Relaxed structures: Zn0.125Cd0.875Te/Cd0.125Mg0.875Te on Zn0.25Cd0.75Te(001)

Each layer is strained to the substrate's lattice, and an alloy is one quasirandom cell.

Bulk Cd0.125Mg0.875Te, strained in its (001) plane (2 Cd, 14 Mg and 16 Te atoms), relaxed in r2SCAN+rVV10:
32
Lattice="9.0764 0 0 0 9.0764 0 0 0 13.0285" pbc="T T T"
Mg 0.003 4.539 0.817
Mg 4.536 4.538 0.813
Cd 0.01 9.074 0.809
Mg 4.537 9.071 0.804
Te 2.27 4.539 2.443
Te 6.807 4.571 2.422
Te 6.783 9.052 2.443
Te 2.302 0 2.464
Mg 2.269 2.273 4.069
Cd 6.806 2.279 4.076
Mg 2.268 6.805 4.073
Mg 6.8 6.806 4.082
Te 0.029 2.27 5.719
Te 4.508 2.27 5.724
Te 4.533 6.807 5.704
Te 9.074 6.808 5.698
Mg 0 4.541 7.329
Mg 4.538 4.54 7.331
Mg 4.538 9.074 7.331
Mg 9.075 9.074 7.329
Te 2.267 -0.001 8.959
Te 6.807 0 8.957
Te 2.269 4.538 8.957
Te 6.807 4.536 8.955
Mg 2.272 2.269 10.585
Mg 6.805 2.268 10.585
Mg 2.272 6.807 10.583
Mg 6.806 6.806 10.583
Te 0.001 2.298 12.194
Te 4.539 2.268 12.215
Te 0.002 6.776 12.19
Te 4.538 6.804 12.21

A superlattice of the two layers (24 Cd, 20 Mg, 48 Te and 4 Zn atoms), relaxed in r2SCAN:
96
Lattice="9.0764 0 0 0 9.0764 0 0 0 39.1771" pbc="T T T"
Cd 4.564 0.015 0.807
Zn 9.048 0.029 0.82
Cd 4.571 4.526 0.804
Cd 9.047 4.532 0.784
Te 2.166 0.005 2.321
Te 6.905 0.105 2.416
Te 2.267 4.541 2.412
Te 6.813 4.433 2.509
Cd 2.26 2.245 4.038
Zn 6.832 2.246 4.025
Cd 2.251 6.838 4.028
Cd 6.823 6.833 4.016
Te 4.649 2.256 5.573
Te 8.976 2.268 5.603
Te 4.539 6.811 5.673
Te 9.074 6.806 5.704
Cd 4.554 0.026 7.31
Cd 9.061 0.029 7.319
Cd 4.556 4.505 7.316
Cd 9.062 4.507 7.328
Te 2.269 0.008 8.97
Te 6.808 0 8.997
Te 2.264 4.532 8.998
Te 6.815 4.537 9.025
Cd 2.239 2.254 10.669
Cd 6.837 2.252 10.677
Cd 2.238 6.825 10.68
Cd 6.835 6.824 10.685
Te 4.538 2.265 12.292
Te 4.545 6.808 12.322
Te 0 2.167 12.393
Te 9.065 6.917 12.423
Cd 4.568 0.015 13.982
Zn 9.055 0.023 13.971
Cd 4.573 4.52 13.967
Cd 9.052 4.528 13.958
Te 2.166 0.005 15.486
Te 6.916 0.1 15.581
Te 2.274 4.535 15.582
Te 6.813 4.432 15.676
Cd 2.265 2.238 17.213
Zn 6.834 2.241 17.191
Cd 2.257 6.839 17.191
Cd 6.823 6.833 17.183
Te 4.657 2.243 18.749
Te 8.976 2.29 18.777
Te 0.002 6.777 18.875
Te 4.54 6.823 18.851
Mg 4.553 0.022 20.433
Mg 4.553 4.508 20.402
Cd 9.065 0.024 20.466
Mg 9.066 4.508 20.465
Te 2.287 4.516 22.043
Te 2.31 0.018 22.088
Te 6.792 4.567 22.063
Te 6.767 9.05 22.11
Mg 2.271 2.279 23.707
Cd 6.797 2.283 23.734
Mg 2.274 6.795 23.678
Mg 6.802 6.796 23.732
Te 0.014 6.804 25.323
Te 4.524 6.804 25.333
Te 0.035 2.271 25.366
Te 4.495 2.273 25.379
Mg 0.003 4.549 26.967
Mg 4.533 4.55 26.971
Mg 0.002 9.065 26.966
Mg 4.533 9.065 26.969
Te 2.269 4.54 28.588
Te 6.805 4.539 28.581
Te 2.268 9.075 28.595
Te 6.805 9.075 28.588
Mg 2.279 2.273 30.21
Mg 6.795 2.272 30.21
Mg 2.28 6.803 30.207
Mg 6.795 6.803 30.208
Te 0.001 2.306 31.81
Te 0.002 6.765 31.798
Te 4.534 6.793 31.842
Te 4.534 2.283 31.852
Cd 0.013 9.068 33.441
Mg 4.525 9.072 33.442
Mg 0.009 4.541 33.471
Mg 4.524 4.543 33.498
Te 2.247 4.556 35.132
Te 6.823 4.581 35.086
Te 6.779 9.036 35.064
Te 2.297 9.061 35.112
Mg 2.235 2.257 36.71
Cd 6.833 2.257 36.706
Mg 6.833 6.823 36.744
Mg 2.235 6.822 36.774
Te 4.508 2.272 38.296
Te 4.554 6.807 38.321
Te 0.019 2.162 38.4
Te 9.051 6.929 38.43
